Relaxed structures from a DFT study of the aqueous half-reaction [MoCl(OH)3(H2O)2] + e⁻ ⇌ [MoCl(OH)3(H2O)2]⁻

They can include metastable forms and fragments. Learned potentials proposed many of the starting structures.

A dissolved species (1 Cl, 7 H, 1 Mo and 5 O atoms, charge -1, quartet), relaxed in B3LYP-D4 in a continuum of water:
14
pbc="F F F"
Mo 0.447 -0.183 -0.16
Cl 1.001 -2.318 1.099
O 2.411 0.422 -0.224
O 0.586 -0.989 -2.048
O -0.249 1.619 -0.889
O 0.234 0.78 1.89
O -1.716 -0.863 -0.061
H -0.27 1.64 -1.857
H 2.498 1.284 -0.658
H -0.238 -1.422 -2.315
H 0.021 0.171 2.616
H -2.368 -0.146 0.012
H -1.933 -1.489 0.65
H -0.424 1.493 1.946

A dissolved species (1 Cl, 7 H, 1 Mo and 5 O atoms, charge -1, quartet), relaxed in B3LYP-D4 in a continuum of water:
14
pbc="F F F"
Mo 0.433 -0.182 -0.189
Cl 1.053 -2.299 1.07
O 2.394 0.402 -0.386
O 0.44 -1.021 -2.067
O -0.293 1.614 -0.903
O 0.373 0.809 1.86
O -1.723 -0.841 0.061
H -0.418 1.602 -1.863
H 2.462 1.255 -0.841
H -0.412 -1.426 -2.284
H 0.307 0.187 2.604
H -2.368 -0.118 0.137
H -1.907 -1.436 0.806
H -0.341 1.454 1.994

A dissolved species (1 Cl, 7 H, 1 Mo and 5 O atoms, charge -1, quartet), relaxed in B3LYP-D4 in a continuum of water:
14
pbc="F F F"
Mo 0.329 0.376 0.1
Cl 1.097 0.265 2.518
O -1.791 0.418 0.928
O -0.587 0.237 -1.745
O 0.318 -1.893 0.181
O 2.209 0.311 -0.733
O 0.329 2.431 0.062
H 0.294 -2.274 1.075
H -1.942 -0.095 1.74
H 0.049 0.259 -2.475
H 0.047 2.765 -0.803
H 2.523 -0.599 -0.843
H -0.4 -2.326 -0.309
H -2.476 0.125 0.305

A dissolved species (1 Cl, 7 H, 1 Mo and 5 O atoms, charge -1, quartet), relaxed in B3LYP-D4 in a continuum of water:
14
pbc="F F F"
Mo -0.261 -0.286 -0.19
Cl -2.188 1.307 0.123
O -1.123 -1.696 1.036
O 1.393 -1.486 -0.508
O -1.038 -1.012 -1.951
O 0.768 0.512 1.674
O 0.815 1.317 -1.408
H 0.681 2.235 -1.121
H -2.007 -1.421 1.319
H -1.922 -0.659 -2.126
H 0.465 0.076 2.489
H 1.966 -1.546 0.27
H 1.778 1.196 -1.45
H 0.673 1.464 1.842

A dissolved species (1 Cl, 7 H, 1 Mo and 5 O atoms, charge -1, quartet), relaxed in B3LYP-D4 in a continuum of water:
14
pbc="F F F"
Mo 0.425 -0.17 -0.198
Cl 1.046 -2.3 1.038
O 2.385 0.417 -0.397
O 0.426 -0.997 -2.082
O -0.303 1.632 -0.895
O 0.372 0.812 1.856
O -1.73 -0.834 0.056
H -0.411 1.636 -1.858
H 2.448 1.281 -0.831
H -0.408 -1.448 -2.278
H 0.438 0.188 2.598
H -2.372 -0.114 0.167
H -1.902 -1.455 0.784
H -0.413 1.353 2.041

A dissolved species with 12 outer waters (1 Cl, 31 H, 1 Mo and 17 O atoms, charge -1, quartet), relaxed in B3LYP-D4 in a continuum of water:
50
pbc="F F F"
Mo 0.138 0.071 0.57
Cl 0.588 -2.444 0.594
O 2.026 0.465 -0.204
O -0.674 0.025 -1.351
O -0.295 2.108 0.74
O 0.972 0.173 2.607
O -1.911 -0.258 1.315
H -0.472 2.491 -0.138
H 2.721 0.393 0.467
H -1.633 -0.112 -1.306
H 0.938 -0.659 3.141
H -2.227 0.416 1.956
H -2.208 -1.17 1.581
H 0.685 0.917 3.205
O 2.355 2.654 -1.724
H 2.764 2.265 -2.527
H 2.253 1.872 -1.112
O 0.142 -1.722 -3.086
H -0.078 -1.369 -3.961
H -0.189 -1.024 -2.423
O 3.441 1.183 -3.896
H 2.856 1.209 -4.668
H 3.185 0.356 -3.406
O 0.92 -2.305 3.74
H 0.082 -2.513 4.184
H 0.805 -2.637 2.824
O -0.392 2.582 -2.243
H 0.58 2.705 -2.132
H -0.526 1.629 -2.004
O -2.122 2.141 2.624
H -1.495 2.274 1.845
H -2.837 2.785 2.516
O 2.753 -0.954 -2.36
H 2.499 -0.457 -1.53
H 1.899 -1.309 -2.689
O 0.234 2.281 4.118
H 0.717 2.896 3.516
H -0.692 2.325 3.792
O 1.475 3.592 2.026
H 1.262 4.521 1.858
H 0.824 3.065 1.468
O -2.422 -2.861 1.64
H -2.875 -3.013 0.772
H -1.479 -3.017 1.432
O -3.53 -3.131 -0.852
H -4.203 -3.822 -0.945
H -2.797 -3.403 -1.46
O -1.445 -3.864 -2.472
H -0.869 -3.1 -2.735
H -1.745 -4.252 -3.307
